Relaxed structures: Pd(111) on Al2O3(100) (β-gallia structure)

The metal film is strained to fit the substrate, and the learned potential PET-MAD placed it. DFT then relaxed the substrate's upper half and the film's two nearest planes, with the rest of the film rigid.

The substrate's slab alone (32 Al and 48 O atoms), relaxed in r2SCAN+rVV10:
80
Lattice="0 5.6114 0 -11.6193 0 0 0 0 29.8677" pbc="T T F"
O -8.714 0.238 5.529
O -5.81 0.238 5.529
O -2.905 0.238 5.529
O 0 0.238 5.529
O -8.714 2.686 5.5
O -5.81 2.686 5.5
O -2.905 2.686 5.5
O 0 2.686 5.5
Al -10.167 1.467 5.748
Al -7.262 1.467 5.748
Al -4.357 1.467 5.748
Al -1.452 1.467 5.748
Al -8.715 4.261 6.349
Al -5.81 4.261 6.349
Al -2.905 4.261 6.349
Al 0 4.261 6.349
O -10.167 4.24 7.364
O -7.262 4.24 7.364
O -4.357 4.24 7.364
O -1.453 4.24 7.364
O -10.167 1.496 7.562
O -7.262 1.496 7.562
O -4.357 1.496 7.562
O -1.453 1.496 7.562
Al -8.715 1.459 8.522
Al -5.81 1.459 8.522
Al -2.905 1.459 8.522
Al 0 1.459 8.522
Al -10.167 4.338 9.262
Al -7.262 4.338 9.262
Al -4.357 4.338 9.262
Al -1.452 4.338 9.262
O -8.714 5.516 9.298
O -5.81 5.516 9.298
O -2.905 5.516 9.298
O 0 5.516 9.298
O -8.714 2.982 9.437
O -5.81 2.982 9.437
O -2.905 2.982 9.437
O 0 2.982 9.437
O -10.167 4.164 11.191
O -7.262 4.164 11.191
O -4.357 4.164 11.191
O -1.453 4.164 11.191
O -10.167 1.654 11.305
O -7.263 1.654 11.305
O -4.358 1.654 11.305
O -1.453 1.654 11.305
Al -8.715 2.824 11.384
Al -5.81 2.824 11.384
Al -2.905 2.824 11.384
Al -0.001 2.824 11.384
Al -10.166 0.095 12.082
Al -7.262 0.095 12.082
Al -4.357 0.095 12.082
Al -1.452 0.095 12.082
O -8.714 0.058 13.048
O -5.809 0.058 13.048
O -2.904 0.058 13.048
O 0 0.058 13.048
O -8.715 2.916 13.268
O -5.81 2.916 13.268
O -2.905 2.916 13.268
O -0.001 2.916 13.268
Al -10.168 2.897 14.28
Al -7.263 2.897 14.28
Al -4.358 2.897 14.28
Al -1.453 2.897 14.28
Al -8.715 0.082 14.865
Al -5.81 0.082 14.865
Al -2.905 0.082 14.865
Al 0 0.082 14.865
O -10.167 1.308 15.093
O -7.262 1.308 15.093
O -4.357 1.308 15.093
O -1.453 1.308 15.093
O -10.167 4.475 15.118
O -7.262 4.475 15.118
O -4.357 4.475 15.118
O -1.452 4.475 15.118

The strained film alone (40 Pd atoms), relaxed in r2SCAN+rVV10:
40
Lattice="0 5.6114 0 -11.6193 0 0 0 0 29.8677" pbc="T T F"
Pd -9.44 0.055 17.386
Pd -4.792 0.617 17.386
Pd -0.145 1.178 17.386
Pd -7.116 1.739 17.386
Pd -2.468 2.3 17.386
Pd -9.44 2.861 17.386
Pd -4.792 3.422 17.386
Pd -0.145 3.983 17.386
Pd -7.116 4.545 17.386
Pd -2.468 5.106 17.386
Pd -7.819 0.454 19.629
Pd -3.172 1.015 19.629
Pd -10.143 1.576 19.629
Pd -5.495 2.137 19.629
Pd -0.848 2.698 19.629
Pd -7.819 3.259 19.629
Pd -3.172 3.821 19.629
Pd -10.143 4.382 19.629
Pd -5.495 4.943 19.629
Pd -0.848 5.504 19.629
Pd -10.865 0.245 21.854
Pd -6.217 0.806 21.854
Pd -1.569 1.367 21.854
Pd -8.541 1.928 21.854
Pd -3.893 2.489 21.854
Pd -10.865 3.051 21.854
Pd -6.217 3.612 21.854
Pd -1.569 4.173 21.854
Pd -8.541 4.734 21.854
Pd -3.893 5.295 21.854
Pd -9.316 0.432 24.101
Pd -4.668 0.993 24.101
Pd -0.02 1.554 24.101
Pd -6.992 2.115 24.101
Pd -2.344 2.676 24.101
Pd -9.316 3.237 24.101
Pd -4.668 3.799 24.101
Pd -0.02 4.36 24.101
Pd -6.992 4.921 24.101
Pd -2.344 5.482 24.101
